Relaxed surfaces of LiZnSnSbO6 (Pnn2)

Miller indices refer to the conventional cell with roughly a = 5.0 Å, b = 5.2 Å, c = 8.6 Å. A slab's termination, or an adsorbate's site, needn't be the most stable one. Unless it was free, the lattice is the bulk crystal's, which may come from another functional.

A (100) slab (6 Li, 36 O, 6 Sb, 6 Sn and 6 Zn atoms), relaxed in r2SCAN+rVV10:
60
Lattice="5.2374 0 0 0 8.6173 0 0 0 31.602" pbc="T T F"
Li 0.506 0.705 7.489
O 1.472 7.988 8.422
O 4.166 0.938 8.497
O 1.432 2.085 8.554
Sb 2.504 0.643 9.486
Zn 0.06 7.581 9.71
Sn 5.182 2.195 9.902
O 3.489 7.852 10.539
O 3.362 2.055 10.69
O 0.923 0.643 10.76
O 0.768 3.586 11.042
O 0.874 6.388 11
O 3.572 4.999 11.126
Zn 2.59 3.299 11.999
Sn 2.64 6.638 11.999
Sb 5.228 5.008 12.163
Li 0.141 8.478 12.266
O 1.703 5.089 13.108
O 4.403 6.588 13.09
O 1.784 7.973 13.304
O 4.347 3.729 13.388
O 4.335 0.796 13.511
O 1.793 2.214 13.519
Sb 2.655 0.685 14.507
Li 2.702 4.314 14.525
Sn 0.034 2.352 14.576
Zn 0.025 7.503 14.623
O 0.961 0.697 15.517
O 3.531 2.099 15.643
O 3.517 7.932 15.676
O 0.898 3.624 15.926
O 0.912 6.408 15.959
O 3.58 5.005 16.085
Zn 2.644 3.194 16.979
Sn 2.652 6.661 17.026
Li 0.083 0.005 17.077
Sb 0.036 4.993 17.095
O 1.716 5.105 18.091
O 4.412 6.523 18.083
O 1.729 8.038 18.214
O 4.403 3.664 18.297
O 4.321 0.78 18.494
O 1.784 2.279 18.512
Li 2.759 4.169 19.336
Sb 2.609 0.699 19.439
Sn 0.021 2.329 19.603
Zn 5.209 7.608 19.603
O 0.954 0.69 20.476
O 3.493 2.08 20.602
O 3.387 7.895 20.56
O 3.542 4.952 20.842
O 0.744 6.364 20.912
O 0.87 3.543 21.063
Sn 2.564 6.504 21.7
Zn 2.678 3.272 21.892
Sb 5.122 4.951 22.116
O 4.051 6.394 23.048
O 1.547 5.247 23.105
O 4.091 3.679 23.18
Li 3.125 5.013 24.113

A (213) slab (12 Li, 72 O, 12 Sb, 12 Sn and 12 Zn atoms), relaxed in r2SCAN+rVV10 with the first 49 atoms held:
120
Lattice="11.2331 0 0 2.7034 11.2654 0 0 0 25.838" pbc="T T F"
O 5.58 8.924 10.59
Li 4.429 1.111 10.724
Li 10.045 1.111 10.724
O 9.796 3.352 10.67
O 3.114 7.201 10.717
O 11.985 5.293 10.786
O 11.97 7.917 11.591
O 2.993 9.771 11.638
O 2.562 0.515 11.839
Zn 2.504 2.661 11.82
Zn 8.12 2.661 11.82
O 9.58 6.087 11.759
O 4.798 2.536 11.921
O 7.097 4.336 11.897
Sb 5.094 4.474 12.034
Sb 10.711 4.474 12.034
Sn 1.973 6.31 12.173
Sn 7.59 6.31 12.173
O 5.483 6.389 12.221
O 7.8 8.351 12.222
O 3.138 4.64 12.356
O 10.057 10.333 12.435
O 11.905 2.917 12.482
Li 4.69 8.093 12.489
Li 10.307 8.093 12.489
O 9.544 1.009 12.551
O 9.528 3.633 13.356
O 11.784 5.487 13.403
O 7.138 1.803 13.524
O 2.824 7.497 13.604
Zn 2.765 9.642 13.585
Zn 8.381 9.642 13.585
O 4.655 0.053 13.663
O 5.059 9.518 13.687
Sb 2.652 0.19 13.799
Sb 8.269 0.19 13.799
Sn 5.148 2.026 13.938
Sn 10.765 2.026 13.938
O 3.041 2.105 13.986
O 5.359 4.067 13.988
O 0.696 0.356 14.121
O 7.615 6.049 14.2
O 12.166 9.898 14.247
Li 2.248 3.809 14.254
Li 7.865 3.809 14.254
O 9.805 7.99 14.316
O 9.789 10.614 15.122
O 9.342 1.203 15.168
O 7.399 8.784 15.29
O 0.729 0.617 7.196
O 3.006 2.687 7.258
Li 4.402 10.308 7.547
Li 9.334 9.033 8.017
O 11.715 3.404 8.143
O 3.838 5.675 8.191
O 9.263 1.663 8.263
O 7.463 9.197 8.312
O 9.645 11.189 8.318
Zn 10.521 0.094 8.417
Sb 1.65 1.853 8.385
O 7.76 3.714 8.403
Li 2.063 6.263 8.354
O 5.388 2.077 8.506
Zn 7.491 11.182 8.475
Sb 7.324 1.846 8.614
Sn 4.045 3.751 8.614
O 9.69 5.666 8.636
Sn 9.874 3.719 8.691
O 2.855 0.161 8.833
Li 7.815 5.63 8.843
O 12.218 7.724 8.87
O 3.2 9.614 8.981
Zn 4.791 6.588 9.81
O 0.536 0.996 9.872
O 2.762 2.752 9.862
Zn 10.731 6.79 9.86
O 12.03 10.446 9.937
O 9.545 8.622 9.963
O 5.123 4.614 10.11
O 7.139 6.823 10.092
Sb 13.126 8.747 10.231
Sb 7.485 8.755 10.224
Sn 4.418 10.606 10.415
Sn 10.052 10.562 10.436
O 7.497 1.384 10.486
O 7.971 10.711 10.51
Zn 6.066 5.417 15.282
Zn 11.519 5.508 15.334
O 4.938 6.952 15.345
O 11.653 3.214 15.369
O 2.594 5.108 15.463
Sn 5.453 8.905 15.547
Sb 2.947 7.084 15.638
Sb 8.613 7.221 15.62
O 12.258 7.322 15.808
Sn 11.095 9.042 15.829
O 5.57 10.975 15.788
O 5.145 1.744 16.025
O 7.165 3.776 16.014
O 9.716 5.554 16.001
O 3.478 8.979 16.007
Zn 3.318 1.374 16.517
Li 8.908 11.198 16.599
O 7.382 6.365 16.904
O 9.599 8.25 16.929
Li 2.571 10.394 16.995
Zn 9.065 0.816 17.151
O 11.973 10.17 17.167
Sb 11.529 2.802 17.269
O 2.299 2.577 17.434
Sb 6.226 2.812 17.43
Sn 2.843 4.613 17.44
Sn 8.483 4.71 17.355
O 11.142 0.988 17.528
O 3.23 6.546 17.533
O 7.129 1.168 17.705
O 9.669 3.152 17.66
O 4.653 3.844 17.78
O 12.083 4.578 17.869
O 7.223 3.917 18.68

A (100) slab (10 Li, 60 O, 10 Sb, 10 Sn and 10 Zn atoms), relaxed in r2SCAN+rVV10 with the first 40 atoms held:
100
Lattice="5.2374 0 0 0 8.6173 0 0 0 41.5002" pbc="T T F"
O 0.885 3.67 15.857
O 3.553 5.064 16.032
O 0.868 6.482 15.983
Zn 2.619 3.218 17.038
Sb 0 5.004 17.038
Sn 2.619 6.666 17.038
Li 0 8.616 17.038
O 1.685 5.064 18.044
O 4.37 6.482 18.093
O 4.353 3.67 18.22
O 1.734 7.979 18.331
O 4.304 0.755 18.507
O 1.751 2.173 18.458
Sb 2.619 0.695 19.513
Sn 0 2.357 19.513
Li 2.619 4.307 19.513
Zn 0 7.527 19.513
O 0.934 0.755 20.519
O 3.486 2.173 20.568
O 3.503 7.979 20.694
O 0.885 3.67 20.806
O 0.868 6.482 20.932
O 3.553 5.064 20.982
Zn 2.619 3.218 21.987
Sb 0 5.004 21.987
Sn 2.619 6.666 21.987
Li 0 8.616 21.987
O 1.685 5.064 22.993
O 4.37 6.482 23.043
O 4.353 3.67 23.169
O 1.734 7.979 23.281
O 1.751 2.173 23.407
O 4.304 0.755 23.456
Sb 2.619 0.695 24.462
Sn 0 2.357 24.462
Li 2.619 4.307 24.462
Zn 0 7.527 24.462
O 0.934 0.755 25.468
O 3.486 2.173 25.517
O 3.503 7.979 25.643
Li 0.489 0.704 7.492
O 1.451 7.991 8.438
O 4.145 0.929 8.508
O 1.408 2.088 8.55
Sb 2.477 0.652 9.497
Zn 0.022 7.603 9.715
Sn 5.157 2.21 9.897
O 3.458 7.875 10.568
O 3.335 2.078 10.683
O 0.896 0.667 10.769
O 0.739 3.619 11.016
O 0.832 6.423 11.02
O 3.532 5.026 11.121
Zn 2.554 3.317 11.993
Sn 2.601 6.651 12.019
Sb 5.187 5.021 12.157
Li 0.1 8.484 12.258
O 1.66 5.091 13.108
O 4.361 6.588 13.106
O 1.746 7.981 13.334
O 4.305 3.721 13.356
O 4.298 0.785 13.529
O 1.751 2.213 13.503
Sb 2.613 0.708 14.527
Li 2.624 4.272 14.543
Sn 5.23 2.366 14.561
Zn 5.215 7.535 14.609
O 0.921 0.732 15.535
O 3.485 2.151 15.631
O 3.485 7.979 15.725
O 0.866 3.671 25.775
O 0.866 6.459 25.869
O 3.54 5.04 25.965
Zn 2.596 3.227 26.891
Sn 2.612 6.675 26.939
Sb 5.232 5.017 26.973
Li 0.005 8.581 26.957
O 1.68 5.094 27.972
O 4.37 6.521 27.997
O 1.686 8.03 28.144
O 4.365 3.672 28.166
O 4.279 0.782 28.392
O 1.742 2.28 28.394
Li 2.719 4.175 29.243
Sb 2.569 0.713 29.344
Sn 5.219 2.343 29.481
Zn 5.172 7.625 29.508
O 0.913 0.717 30.379
O 3.451 2.115 30.48
O 3.358 7.927 30.484
O 3.515 4.975 30.731
O 0.717 6.387 30.817
O 0.839 3.566 30.932
Sn 2.539 6.519 31.603
Zn 2.641 3.295 31.785
Sb 5.096 4.96 32.003
O 4.026 6.397 32.95
O 1.526 5.237 32.992
O 4.07 3.682 33.063
Li 3.108 5.013 34.009
